Relaxed structures from a DFT study of H2O adsorbed on Al-terminated Al3Ti(110)

They can include metastable forms and reference structures, such as a clean host or a free molecule. Learned potentials proposed many of the starting structures, and made any amorphous part.

A slab (Al66H2OTi18), relaxed in rev-vdW-DF2 with the first 48 atoms held:
87
Lattice="10.842 0 0 -2.7105 12.9145 0 0 0 25" pbc="T T F"
Al 1.355 2.152 6
Al 4.066 2.152 6
Al 6.776 2.152 6
Al 9.487 2.152 6
Al -1.355 6.457 6
Al 1.355 6.457 6
Al 4.066 6.457 6
Al 6.776 6.457 6
Al -1.355 10.762 6
Al 1.355 10.762 6
Al 4.066 10.762 6
Al 6.776 10.762 6
Al 0 0 7.355
Ti 2.711 0 7.355
Al 5.421 0 7.355
Ti 8.132 0 7.355
Ti 0 4.305 7.355
Al 2.71 4.305 7.355
Ti 5.421 4.305 7.355
Al 8.132 4.305 7.355
Al 0 8.61 7.355
Ti 2.711 8.61 7.355
Al 5.421 8.61 7.355
Ti 8.131 8.61 7.355
Al 1.355 2.152 8.71
Al 4.066 2.152 8.71
Al 6.776 2.152 8.71
Al 9.487 2.152 8.71
Al -1.355 6.457 8.71
Al 1.355 6.457 8.71
Al 4.066 6.457 8.71
Al 6.776 6.457 8.71
Al -1.355 10.762 8.71
Al 1.355 10.762 8.71
Al 4.066 10.762 8.71
Al 6.776 10.762 8.71
Ti 0 0 10.066
Al 2.711 0 10.066
Ti 5.421 0 10.066
Al 8.132 0 10.066
Al 0 4.305 10.066
Ti 2.71 4.305 10.066
Al 5.421 4.305 10.066
Ti 8.132 4.305 10.066
Ti 0 8.61 10.066
Al 2.711 8.61 10.066
Ti 5.421 8.61 10.066
Al 8.131 8.61 10.066
Al 1.355 2.149 11.418
Al 4.07 2.151 11.391
Al 6.778 2.154 11.403
Al 9.486 2.155 11.393
Al -1.355 6.458 11.408
Al 1.355 6.455 11.412
Al 4.065 6.457 11.408
Al 6.775 6.46 11.407
Al -1.353 10.764 11.412
Al 1.355 10.761 11.408
Al 4.068 10.761 11.408
Al 6.778 10.764 11.408
Ti 2.72 0.007 12.778
Ti 8.134 0.002 12.779
Ti -0.003 4.296 12.789
Ti 5.421 4.307 12.776
Ti 2.712 8.609 12.785
Ti 8.133 8.615 12.786
Al 8.127 4.317 12.95
Al 0.008 0.023 12.95
Al 2.706 4.289 12.99
Al 0.002 8.615 12.966
Al 5.423 8.612 12.961
Al 2.72 12.908 12.951
Al 4.087 2.145 14.024
Al 9.464 2.173 14.025
Al 1.352 2.147 14.149
Al 6.775 2.157 14.052
Al -1.352 6.457 14.061
Al 1.353 6.456 14.064
Al 4.066 6.459 14.059
Al 6.778 6.459 14.062
Al -1.349 10.778 14.064
Al 1.359 10.769 14.06
Al 4.069 10.764 14.063
Al 6.781 10.765 14.058
H 1.872 0.779 16.187
O 1.401 1.643 16.165
H 0.508 1.493 16.542

A slab (Al66H2OTi18), relaxed in rev-vdW-DF2 with the first 48 atoms held:
87
Lattice="10.842 0 0 -2.7105 12.9145 0 0 0 25" pbc="T T F"
Al 1.355 2.152 6
Al 4.066 2.152 6
Al 6.776 2.152 6
Al 9.487 2.152 6
Al -1.355 6.457 6
Al 1.355 6.457 6
Al 4.066 6.457 6
Al 6.776 6.457 6
Al -1.355 10.762 6
Al 1.355 10.762 6
Al 4.066 10.762 6
Al 6.776 10.762 6
Al 0 0 7.355
Ti 2.711 0 7.355
Al 5.421 0 7.355
Ti 8.132 0 7.355
Ti 0 4.305 7.355
Al 2.71 4.305 7.355
Ti 5.421 4.305 7.355
Al 8.132 4.305 7.355
Al 0 8.61 7.355
Ti 2.711 8.61 7.355
Al 5.421 8.61 7.355
Ti 8.131 8.61 7.355
Al 1.355 2.152 8.71
Al 4.066 2.152 8.71
Al 6.776 2.152 8.71
Al 9.487 2.152 8.71
Al -1.355 6.457 8.71
Al 1.355 6.457 8.71
Al 4.066 6.457 8.71
Al 6.776 6.457 8.71
Al -1.355 10.762 8.71
Al 1.355 10.762 8.71
Al 4.066 10.762 8.71
Al 6.776 10.762 8.71
Ti 0 0 10.066
Al 2.711 0 10.066
Ti 5.421 0 10.066
Al 8.132 0 10.066
Al 0 4.305 10.066
Ti 2.71 4.305 10.066
Al 5.421 4.305 10.066
Ti 8.132 4.305 10.066
Ti 0 8.61 10.066
Al 2.711 8.61 10.066
Ti 5.421 8.61 10.066
Al 8.131 8.61 10.066
Al 1.353 2.151 11.408
Al 4.064 2.153 11.408
Al 6.776 2.153 11.408
Al 9.485 2.151 11.412
Al -1.356 6.457 11.408
Al 1.356 6.455 11.407
Al 4.067 6.458 11.408
Al 6.777 6.459 11.412
Al -1.355 10.76 11.393
Al 1.354 10.76 11.403
Al 4.062 10.763 11.391
Al 6.776 10.765 11.418
Ti -0.002 4.299 12.786
Ti 5.419 4.306 12.785
Ti 2.711 8.607 12.776
Ti 8.134 8.618 12.789
Ti -0.002 12.913 12.779
Ti 5.411 12.908 12.778
Al 0.005 8.597 12.95
Al 5.412 0.007 12.951
Al 2.709 4.303 12.961
Al 8.13 4.299 12.966
Al 5.426 8.625 12.99
Al 8.124 12.891 12.951
Al -1.332 10.742 14.025
Al 4.045 10.77 14.024
Al 1.351 2.15 14.058
Al 6.773 2.146 14.06
Al 9.48 2.137 14.064
Al 4.063 2.15 14.063
Al 1.354 6.455 14.062
Al 4.066 6.455 14.059
Al 6.779 6.459 14.064
Al 9.484 6.458 14.061
Al 1.357 10.758 14.052
Al 6.779 10.768 14.149
O 6.73 11.265 16.165
H 6.264 12.132 16.191
H 7.623 11.408 16.546

A slab (Al66H2OTi18), relaxed in rev-vdW-DF2 with the first 48 atoms held:
87
Lattice="10.842 0 0 -2.7105 12.9145 0 0 0 25" pbc="T T F"
Al 1.355 2.152 6
Al 4.066 2.152 6
Al 6.776 2.152 6
Al 9.487 2.152 6
Al -1.355 6.457 6
Al 1.355 6.457 6
Al 4.066 6.457 6
Al 6.776 6.457 6
Al -1.355 10.762 6
Al 1.355 10.762 6
Al 4.066 10.762 6
Al 6.776 10.762 6
Al 0 0 7.355
Ti 2.711 0 7.355
Al 5.421 0 7.355
Ti 8.132 0 7.355
Ti 0 4.305 7.355
Al 2.71 4.305 7.355
Ti 5.421 4.305 7.355
Al 8.132 4.305 7.355
Al 0 8.61 7.355
Ti 2.711 8.61 7.355
Al 5.421 8.61 7.355
Ti 8.131 8.61 7.355
Al 1.355 2.152 8.71
Al 4.066 2.152 8.71
Al 6.776 2.152 8.71
Al 9.487 2.152 8.71
Al -1.355 6.457 8.71
Al 1.355 6.457 8.71
Al 4.066 6.457 8.71
Al 6.776 6.457 8.71
Al -1.355 10.762 8.71
Al 1.355 10.762 8.71
Al 4.066 10.762 8.71
Al 6.776 10.762 8.71
Ti 0 0 10.066
Al 2.711 0 10.066
Ti 5.421 0 10.066
Al 8.132 0 10.066
Al 0 4.305 10.066
Ti 2.71 4.305 10.066
Al 5.421 4.305 10.066
Ti 8.132 4.305 10.066
Ti 0 8.61 10.066
Al 2.711 8.61 10.066
Ti 5.421 8.61 10.066
Al 8.131 8.61 10.066
Al 1.355 2.155 11.418
Al 4.066 2.15 11.393
Al 6.775 2.151 11.403
Al 9.482 2.154 11.391
Al -1.355 6.458 11.408
Al 1.353 6.456 11.412
Al 4.064 6.456 11.408
Al 6.774 6.458 11.408
Al -1.355 10.764 11.412
Al 1.354 10.762 11.408
Al 4.067 10.76 11.407
Al 6.777 10.763 11.408
Ti 2.713 0.009 12.79
Ti -0.011 4.298 12.777
Ti 5.418 4.303 12.779
Ti 2.709 8.604 12.786
Ti 8.13 8.611 12.785
Ti 5.421 12.912 12.776
Al 2.702 4.282 12.949
Al 2.715 12.902 12.95
Al 0.004 0.016 12.991
Al 8.122 4.312 12.951
Al -0.002 8.604 12.966
Al 5.419 8.608 12.961
Al 4.088 2.132 14.025
Al 9.465 2.16 14.024
Al 6.778 2.148 14.052
Al 1.358 2.16 14.15
Al 1.349 6.441 14.064
Al 4.061 6.455 14.058
Al 6.773 6.455 14.063
Al 9.483 6.451 14.06
Al -1.353 10.764 14.064
Al 1.352 10.763 14.061
Al 4.064 10.76 14.062
Al 6.776 10.76 14.059
O 1.304 2.69 16.159
H 0.831 3.554 16.162
H 2.195 2.85 16.537
